Relaxed surfaces of ZrSm5N6 (P63/mmc)

Miller indices refer to the conventional cell with roughly a = 3.5 Å, c = 34.7 Å. A slab's termination, or an adsorbate's site, needn't be the most stable one. Unless it was free, the lattice is the bulk crystal's, which may come from another functional.

A (10-18) slab (60 N, 50 Sm and 10 Zr atoms, net moment 0.4 μB), relaxed in r2SCAN with the first 32 atoms held:
120
Lattice="3.4915 0 0 0 42.4263 0 0 0 27.1917" pbc="T T F"
Sm 1.746 20.919 11.891
N 0 26.27 11.925
Sm 1.746 31.633 11.966
N 0 36.999 12.009
N 1.746 18.546 12.698
Sm 0 23.912 12.741
N 1.746 29.275 12.783
Sm 0 34.627 12.817
N 0 39.184 13.526
Sm 1.746 40.982 13.547
N 0 0.329 13.55
Sm 1.746 2.124 13.569
N 0 3.908 13.581
Sm 1.746 5.697 13.596
N 0 7.487 13.611
Sm 1.746 9.271 13.622
N 0 11.066 13.641
Sm 1.746 12.839 13.645
Zr 1.746 16.304 13.596
N 0 21.542 13.55
Sm 1.746 26.911 13.596
N 0 32.279 13.641
Zr 1.746 37.517 13.596
N 0 14.637 13.666
Sm 0 19.195 14.375
N 1.746 24.546 14.409
Sm 0 29.909 14.45
N 1.746 35.275 14.494
N 0 16.822 15.182
Sm 1.746 22.188 15.226
N 0 27.551 15.267
Sm 1.746 32.903 15.301
Sm 0 27.024 7.825
Sm 0 37.94 7.984
N 1.746 32.576 8.106
N 1.746 21.351 8.289
Sm 1.746 2.127 8.626
N 0 3.651 8.614
Sm 1.746 5.707 8.607
Sm 1.746 9.249 8.625
N 0 7.337 8.652
N 0 10.938 8.689
Sm 1.746 12.773 8.651
N 0 14.502 8.726
Sm 1.746 16.243 8.695
N 0 25.079 8.735
Sm 1.746 30.532 8.686
N 0 17.986 8.798
N 0 36.028 8.82
N 0 42.067 8.77
Zr 1.746 19.548 8.964
Zr 1.746 40.907 9.034
Sm 0 22.632 9.134
N 1.746 27.832 9.131
Sm 0 33.526 9.098
N 1.746 38.692 9.409
N 0 30.862 10.228
Sm 1.746 25.49 10.262
Sm 1.746 36.249 10.364
N 0 20.011 10.485
N 1.746 2.049 10.964
N 1.746 5.632 10.99
N 1.746 9.212 11.039
Sm 0 3.9 11.081
Sm 0 7.466 11.087
Sm 0 11.02 11.101
N 1.746 12.777 11.052
N 1.746 16.346 11.091
N 1.746 23.231 11.078
Sm 0 28.593 11.097
N 1.746 40.872 11.125
Sm 0 0.311 11.162
Sm 0 14.549 11.162
Zr 0 17.948 11.24
N 1.746 34.03 11.248
Zr 0 39.097 11.319
Zr 0 14.724 15.873
N 1.746 19.791 15.943
Sm 0 11.084 16.03
Zr 0 35.873 15.952
Sm 0 39.272 16.03
Sm 0 0.374 16.091
Sm 0 3.929 16.105
Sm 0 7.495 16.111
N 1.746 12.949 16.066
Sm 0 25.228 16.095
N 1.746 30.59 16.113
N 1.746 37.475 16.101
N 1.746 41.044 16.14
N 1.746 2.183 16.152
N 1.746 5.762 16.202
N 1.746 9.345 16.228
N 0 33.81 16.707
Sm 1.746 17.572 16.827
Sm 1.746 28.331 16.93
N 0 22.959 16.963
N 1.746 15.13 17.782
Sm 0 20.295 18.094
N 1.746 25.989 18.061
Sm 0 31.189 18.057
Zr 1.746 12.914 18.157
Zr 1.746 34.273 18.228
N 0 11.754 18.422
N 0 17.793 18.371
N 0 35.835 18.394
N 0 0.457 18.502
N 0 4.058 18.54
Sm 1.746 23.289 18.505
N 0 28.742 18.457
Sm 1.746 37.578 18.497
N 0 39.319 18.466
Sm 1.746 41.048 18.54
Sm 1.746 2.146 18.567
Sm 1.746 5.688 18.585
N 0 7.744 18.578
Sm 1.746 9.268 18.565
N 1.746 32.47 18.903
N 1.746 21.245 19.086
Sm 0 15.881 19.208
Sm 0 26.797 19.367

A (0001) slab (24 N, 20 Sm and 4 Zr atoms, net moment 1.3 μB), relaxed in r2SCAN:
48
Lattice="3.4915 0 0 0 6.0474 0 0 0 50.3148" pbc="T T F"
Zr 0 5.715 8.067
N 1.746 0.597 8.824
N 0 4.221 9.269
Sm 0 2.085 10.46
Sm 1.746 5.036 10.729
N 1.746 2.941 11.853
N 0 0.073 12.045
Sm 1.746 1.055 13.511
Sm 0 4.059 13.594
N 1.746 5.038 14.907
N 0 2.063 14.958
Sm 0 0.038 16.497
Sm 1.746 3.05 16.502
N 1.746 1.026 17.891
N 0 4.067 17.912
Sm 0 2.047 19.446
Sm 1.746 5.069 19.438
N 0 0.031 20.87
N 1.746 3.049 20.863
Sm 1.746 1.036 22.373
Sm 0 4.061 22.373
N 0 2.045 23.829
N 1.746 5.067 23.827
Zr 0 0.029 25.158
Zr 1.746 3.053 25.157
N 0 2.044 26.488
N 1.746 5.069 26.486
Sm 1.746 1.037 27.941
Sm 0 4.06 27.941
N 1.746 3.055 29.445
N 0 0.025 29.452
Sm 0 2.045 30.877
Sm 1.746 5.07 30.869
N 1.746 1.043 32.403
N 0 4.05 32.424
Sm 0 0.026 33.813
Sm 1.746 3.062 33.817
N 0 2.015 35.407
N 1.746 5.087 35.356
Sm 1.746 1.036 36.721
Sm 0 4.079 36.804
N 1.746 3.096 38.27
N 0 5.965 38.461
Sm 0 2.012 39.586
Sm 1.746 5.109 39.855
N 1.746 1.198 41.046
N 0 3.62 41.491
Zr 1.746 2.691 42.248

A (1 1 -2 12) slab (84 N, 70 Sm and 14 Zr atoms, net moment 0.3 μB), relaxed in r2SCAN with the first 60 atoms held:
168
Lattice="6.0474 0 0 0 40.6658 0 0 0 26.0598" pbc="T T F"
Zr 0 3.871 11.534
Sm 5.039 7.187 11.49
Sm 4.032 10.609 11.51
Sm 3.024 14.038 11.534
Zr 0 24.204 11.534
Sm 1.008 27.52 11.49
Sm 2.016 30.942 11.51
Sm 3.024 34.371 11.534
Sm 5.039 0.556 11.578
Sm 2.016 17.466 11.557
Sm 1.008 20.889 11.578
Sm 4.032 37.799 11.557
N 4.032 5.011 12.219
N 3.024 8.437 12.241
N 2.016 25.344 12.219
N 3.024 28.77 12.241
N 1.008 1.832 12.345
N 2.016 11.871 12.268
N 1.008 15.305 12.296
N 0 18.74 12.323
N 5.039 22.165 12.345
N 4.032 32.204 12.268
N 5.039 35.638 12.296
N 0 39.072 12.323
Zr 3.024 2.972 13.03
Sm 2.016 6.288 12.986
Sm 1.008 9.71 13.006
Sm 0 13.138 13.03
Zr 3.024 23.305 13.03
Sm 4.032 26.62 12.986
Sm 5.039 30.043 13.006
Sm 0 33.471 13.03
Sm 5.039 16.567 13.054
Sm 4.032 19.989 13.074
Sm 1.008 36.9 13.054
Sm 2.016 40.322 13.074
N 1.008 4.112 13.715
N 0 7.537 13.737
N 5.039 24.445 13.715
N 0 27.87 13.737
N 4.032 0.933 13.841
N 5.039 10.972 13.764
N 4.032 14.406 13.792
N 3.024 17.84 13.819
N 2.016 21.266 13.841
N 1.008 31.304 13.764
N 2.016 34.739 13.792
N 3.024 38.173 13.819
Zr 0 2.073 14.526
Sm 5.039 5.388 14.482
Sm 4.032 8.811 14.502
Sm 3.024 12.239 14.526
Zr 0 22.406 14.526
Sm 1.008 25.721 14.482
Sm 2.016 29.144 14.502
Sm 3.024 32.572 14.526
Sm 2.016 15.668 14.55
Sm 1.008 19.09 14.57
Sm 4.032 36.001 14.55
Sm 5.039 39.423 14.57
N 3.319 1.133 8.058
N 0.72 7.359 8.142
N 3.793 17.883 8.07
N 2.728 21.466 8.058
N 5.328 27.692 8.142
N 2.254 38.216 8.07
Sm 5.137 8.901 8.446
Sm 2.087 19.335 8.429
Sm 0.91 29.234 8.446
Sm 3.961 39.668 8.429
Sm 5.163 2.144 8.492
Sm 0.884 22.477 8.492
Sm 3.891 12.327 8.581
Sm 2.874 16.003 8.561
Sm 2.156 32.66 8.581
Sm 3.174 36.336 8.561
Zr 0.12 5.639 8.89
Zr 5.928 25.972 8.89
N 3.14 10.319 9.28
N 2.145 13.554 9.308
N 2.908 30.652 9.28
N 3.903 33.887 9.308
N 5.986 0.282 9.409
N 4.202 6.196 9.404
N 1.073 17.01 9.426
N 0.061 20.615 9.409
N 1.846 26.529 9.404
N 4.975 37.343 9.426
N 1.023 3.713 9.548
N 5.024 24.046 9.548
Sm 5.071 18.409 9.832
Sm 0.976 38.742 9.832
Sm 2.052 1.416 9.88
Sm 2.034 8.133 9.887
Sm 3.995 21.749 9.88
Sm 4.013 28.466 9.887
Sm 1.041 11.579 10.029
Sm 5.006 31.912 10.029
Sm 0.038 15.032 10.105
Sm 6.009 35.365 10.105
Zr 3.004 4.653 10.295
Zr 3.044 24.986 10.295
N 0.014 9.318 10.522
N 6.033 29.651 10.522
N 5.029 12.752 10.612
N 1.018 33.085 10.612
N 4.135 2.802 10.701
N 1.912 23.135 10.701
N 1.027 5.999 10.821
N 4.065 16.136 10.781
N 3.02 19.642 10.782
N 5.02 26.332 10.821
N 1.982 36.469 10.781
N 3.027 39.975 10.782
N 5.02 20.278 15.239
N 1.027 40.611 15.239
N 3.027 6.635 15.278
N 1.982 10.141 15.278
N 3.02 26.968 15.278
N 4.065 30.474 15.278
N 4.135 3.142 15.359
N 1.018 13.525 15.448
N 1.912 23.475 15.359
N 5.029 33.858 15.448
N 6.033 16.959 15.537
N 0.014 37.291 15.537
Zr 3.004 1.291 15.765
Zr 3.044 21.624 15.765
Sm 6.009 11.245 15.955
Sm 5.006 14.698 16.03
Sm 0.038 31.578 15.955
Sm 1.041 35.03 16.03
Sm 2.052 4.528 16.18
Sm 0.976 7.868 16.228
Sm 4.013 18.144 16.172
Sm 3.995 24.861 16.18
Sm 5.071 28.201 16.228
Sm 2.034 38.477 16.172
N 1.023 2.231 16.511
N 5.024 22.563 16.511
N 4.975 9.267 16.634
N 1.073 29.6 16.634
N 5.986 5.662 16.651
N 1.846 20.081 16.656
N 0.061 25.995 16.651
N 4.202 40.414 16.656
N 3.903 12.723 16.751
N 2.908 15.958 16.779
N 2.145 33.056 16.751
N 3.14 36.29 16.779
Zr 0.12 0.305 17.17
Zr 5.928 20.638 17.17
Sm 3.174 10.274 17.499
Sm 2.156 13.95 17.478
Sm 2.874 30.607 17.499
Sm 3.891 34.283 17.478
Sm 5.163 3.8 17.568
Sm 3.961 6.942 17.63
Sm 0.91 17.375 17.613
Sm 0.884 24.133 17.568
Sm 2.087 27.275 17.63
Sm 5.137 37.708 17.613
N 5.328 18.918 17.917
N 0.72 39.251 17.917
N 3.319 4.811 18.002
N 2.254 8.394 17.989
N 2.728 25.144 18.002
N 3.793 28.727 17.989

A (11-20) slab (72 N, 60 Sm and 12 Zr atoms, net moment 8.1 μB), relaxed in r2SCAN with the first 48 atoms held:
144
Lattice="6.0474 0 0 0 34.8548 0 0 0 24.1887" pbc="T T F"
Sm 0 0 11.221
N 2.016 1.479 11.221
Sm 4.032 2.951 11.221
N 0 4.436 11.221
Sm 2.016 5.895 11.221
N 4.032 7.384 11.221
Zr 0 8.714 11.221
N 4.032 10.044 11.221
Sm 2.016 11.533 11.221
N 0 12.991 11.221
Sm 4.032 14.477 11.221
N 2.016 15.948 11.221
Sm 0 17.427 11.221
N 4.032 18.906 11.221
Sm 2.016 20.378 11.221
N 0 21.864 11.221
Sm 4.032 23.322 11.221
N 2.016 24.811 11.221
Zr 0 26.141 11.221
N 2.016 27.471 11.221
Sm 4.032 28.96 11.221
N 0 30.418 11.221
Sm 2.016 31.904 11.221
N 4.032 33.376 11.221
Sm 3.024 0 12.967
N 5.039 1.479 12.967
Sm 1.008 2.951 12.967
N 3.024 4.436 12.967
Sm 5.039 5.895 12.967
N 1.008 7.384 12.967
Zr 3.024 8.714 12.967
N 1.008 10.044 12.967
Sm 5.039 11.533 12.967
N 3.024 12.991 12.967
Sm 1.008 14.477 12.967
N 5.039 15.948 12.967
Sm 3.024 17.427 12.967
N 1.008 18.906 12.967
Sm 5.039 20.378 12.967
N 3.024 21.864 12.967
Sm 1.008 23.322 12.967
N 5.039 24.811 12.967
Zr 3.024 26.141 12.967
N 5.039 27.471 12.967
Sm 1.008 28.96 12.967
N 3.024 30.418 12.967
Sm 5.039 31.904 12.967
N 1.008 33.376 12.967
Sm 0 0 7.665
Sm 3.975 2.959 7.68
Sm 3.975 14.468 7.68
Sm 0 17.427 7.665
Sm 2.072 20.387 7.68
Sm 2.072 31.896 7.68
N 2.02 1.494 7.814
Sm 1.834 5.966 7.761
Sm 1.834 11.461 7.761
N 2.02 15.933 7.814
N 4.027 18.921 7.814
Sm 4.213 23.394 7.761
Sm 4.213 28.889 7.761
N 4.027 33.361 7.814
N 6.033 4.505 7.863
Zr 5.307 8.714 7.873
N 6.033 12.923 7.863
N 0.014 21.932 7.863
Zr 0.74 26.141 7.873
N 0.014 30.35 7.863
N 3.855 7.376 8.153
N 3.855 10.051 8.153
N 2.193 24.804 8.153
N 2.193 27.479 8.153
N 5.031 1.472 9.163
N 2.997 4.393 9.221
N 2.997 13.034 9.221
N 5.031 15.956 9.163
N 1.017 18.899 9.163
N 3.05 21.821 9.221
N 3.05 30.461 9.221
N 1.017 33.383 9.163
Sm 3.024 0 9.278
Sm 0.992 2.946 9.289
Sm 0.992 14.482 9.289
Sm 3.024 17.427 9.278
Sm 5.055 20.373 9.289
Sm 5.055 31.909 9.289
N 0.96 7.32 9.448
N 0.96 10.108 9.448
N 5.087 24.747 9.448
N 5.087 27.535 9.448
Sm 5.003 5.815 9.454
Sm 5.003 11.613 9.454
Sm 1.044 23.242 9.454
Sm 1.044 29.04 9.454
Zr 2.886 8.714 9.579
Zr 3.162 26.141 9.579
Zr 5.91 8.714 14.609
Zr 0.138 26.141 14.609
Sm 1.979 5.815 14.734
N 3.984 7.32 14.741
N 3.984 10.108 14.741
Sm 1.979 11.613 14.734
Sm 4.068 23.242 14.734
N 2.064 24.747 14.741
N 2.064 27.535 14.741
Sm 4.068 29.04 14.734
Sm 0 0 14.911
Sm 4.016 2.946 14.899
Sm 4.016 14.482 14.899
Sm 0 17.427 14.911
Sm 2.032 20.373 14.899
Sm 2.032 31.909 14.899
N 2.007 1.472 15.026
N 6.021 4.393 14.968
N 6.021 13.034 14.968
N 2.007 15.956 15.026
N 4.04 18.899 15.026
N 0.026 21.821 14.968
N 0.026 30.461 14.968
N 4.04 33.383 15.026
N 0.831 7.376 16.036
N 0.831 10.051 16.036
N 5.217 24.804 16.036
N 5.217 27.479 16.036
N 3.01 4.505 16.325
Zr 2.284 8.714 16.315
N 3.01 12.923 16.325
N 3.038 21.932 16.325
Zr 3.764 26.141 16.315
N 3.038 30.35 16.325
N 5.044 1.494 16.375
Sm 4.858 5.966 16.427
Sm 4.858 11.461 16.427
N 5.044 15.933 16.375
N 1.003 18.921 16.375
Sm 1.19 23.394 16.427
Sm 1.19 28.889 16.427
N 1.003 33.361 16.375
Sm 3.024 0 16.524
Sm 0.951 2.959 16.508
Sm 0.951 14.468 16.508
Sm 3.024 17.427 16.524
Sm 5.096 20.387 16.508
Sm 5.096 31.896 16.508
